Relaxed surfaces of NdMnTi2O6 (P42/nmc)

Miller indices refer to the conventional cell with roughly a = 7.6 Å, c = 7.8 Å. A slab's termination, or an adsorbate's site, needn't be the most stable one. Unless it was free, the lattice is the bulk crystal's, which may come from another functional.

A (001) slab (16 Mn, 16 Nd, 96 O and 32 Ti atoms, net moment 13.8 μB), relaxed in r2SCAN with the first 66 atoms held:
160
Lattice="7.6126 0 0 0 15.2253 0 0 0 31.2138" pbc="T T F"
O 0.328 1.903 13.026
O 3.478 1.903 13.026
O 0.328 9.516 13.026
O 3.478 9.516 13.026
O 1.903 4.252 13.317
O 1.903 7.167 13.317
O 1.903 11.864 13.317
O 1.903 14.78 13.317
Ti 0 0 13.564
Ti 3.806 0 13.564
Ti 0 3.806 13.564
Ti 3.806 3.806 13.564
Ti 0 7.613 13.564
Ti 3.806 7.613 13.564
Ti 0 11.419 13.564
Ti 3.806 11.419 13.564
O 5.709 0.446 13.812
O 5.709 3.361 13.812
O 5.709 8.058 13.812
O 5.709 10.973 13.812
O 4.135 5.709 14.103
O 7.284 5.709 14.103
O 4.135 13.322 14.103
O 7.284 13.322 14.103
Nd 1.903 5.709 15.284
Nd 1.903 13.322 15.284
O 0.409 0.409 15.499
O 3.397 0.409 15.499
Mn 1.903 1.903 15.499
O 0.409 3.397 15.499
O 3.397 3.397 15.499
Mn 5.709 5.709 15.499
O 0.409 8.022 15.499
O 3.397 8.022 15.499
Mn 1.903 9.516 15.499
O 0.409 11.01 15.499
O 3.397 11.01 15.499
Mn 5.709 13.322 15.499
Nd 5.709 1.903 15.715
Nd 5.709 9.516 15.715
O 5.709 4.135 16.895
O 5.709 7.284 16.895
O 5.709 11.747 16.895
O 5.709 14.897 16.895
O 0.446 5.709 17.186
O 3.361 5.709 17.186
O 0.446 13.322 17.186
O 3.361 13.322 17.186
Ti 0 0 17.434
Ti 3.806 0 17.434
Ti 0 3.806 17.434
Ti 3.806 3.806 17.434
Ti 0 7.613 17.434
Ti 3.806 7.613 17.434
Ti 0 11.419 17.434
Ti 3.806 11.419 17.434
O 4.252 1.903 17.682
O 7.167 1.903 17.682
O 4.252 9.516 17.682
O 7.167 9.516 17.682
O 1.903 0.328 17.973
O 1.903 3.478 17.973
O 1.903 7.941 17.973
O 1.903 11.091 17.973
Nd 1.903 5.709 19.154
Nd 1.903 13.322 19.154
Mn 1.903 9.389 7.673
O 0.247 8.114 7.793
O 3.559 8.114 7.793
O 0.359 10.797 7.757
O 3.447 10.797 7.757
Nd 5.709 9.381 7.993
Mn 5.709 13.369 8.691
O 5.709 11.483 9.098
O 5.709 0.007 9.158
O 5.709 4.004 9.419
O 5.709 7.414 9.398
Ti 0.097 11.343 9.413
Ti 3.71 11.343 9.413
O 0.21 13.311 9.425
O 3.596 13.311 9.425
O 0.35 5.696 9.51
O 3.457 5.696 9.51
Ti 0.055 7.546 9.477
Ti 3.752 7.546 9.477
Ti 3.858 0.016 9.867
Ti 7.561 0.016 9.867
Ti 3.891 3.842 9.871
Ti 7.528 3.842 9.871
O 4.201 9.512 9.979
O 7.218 9.512 9.979
O 3.982 1.929 10.055
O 7.437 1.929 10.055
O 1.903 0.168 10.187
O 1.903 3.616 10.219
O 1.903 7.925 10.169
O 1.903 11.102 10.186
Mn 5.709 5.873 11.253
Nd 1.903 13.216 11.331
Nd 1.903 5.778 11.377
Mn 1.903 1.925 11.46
Mn 1.903 9.48 11.579
O 4.277 14.833 11.637
O 7.142 14.833 11.637
O 4.242 4.212 11.661
O 7.177 4.212 11.661
O 4.155 7.199 11.711
O 7.264 7.199 11.711
O 4.177 11.863 11.716
O 7.241 11.863 11.716
Nd 5.709 1.938 11.801
Nd 5.709 9.477 11.767
Mn 5.709 13.216 11.869
Mn 5.709 13.375 19.16
O 4.232 4.191 19.34
O 7.187 4.191 19.34
O 4.235 14.811 19.344
O 7.184 14.811 19.344
Mn 1.903 1.896 19.363
Mn 5.709 5.677 19.384
O 4.194 7.177 19.384
O 7.225 7.177 19.384
Mn 1.903 9.524 19.393
O 4.173 11.899 19.378
O 7.246 11.899 19.378
Nd 5.709 1.891 19.551
Nd 5.709 9.444 19.627
O 0.313 1.882 20.706
O 3.493 1.882 20.706
O 0.302 9.541 20.776
O 3.504 9.541 20.776
O 1.903 4.207 21.009
O 1.903 14.836 20.997
Ti 3.886 11.5 21.189
Ti 7.533 11.5 21.189
Ti 3.816 3.772 21.316
Ti 7.603 3.772 21.316
O 1.903 7.16 21.347
Ti 0.011 7.649 21.27
Ti 3.795 7.649 21.27
Ti 3.838 15.206 21.325
Ti 7.581 15.206 21.325
O 1.903 11.787 21.403
O 5.709 11.024 21.496
O 5.709 0.483 21.57
O 5.709 3.285 21.559
O 5.709 7.963 21.556
O 4.1 5.65 21.772
O 7.319 5.65 21.772
O 3.983 13.305 21.831
O 7.436 13.305 21.831
Mn 5.709 6.328 22.939
Nd 1.903 5.357 23.007
Nd 1.903 13.694 22.958
Mn 1.903 1.883 23.115
O 0.376 0.449 23.201
O 3.43 0.449 23.201
O 0.379 3.318 23.172
O 3.427 3.318 23.172
Nd 5.709 1.896 23.307
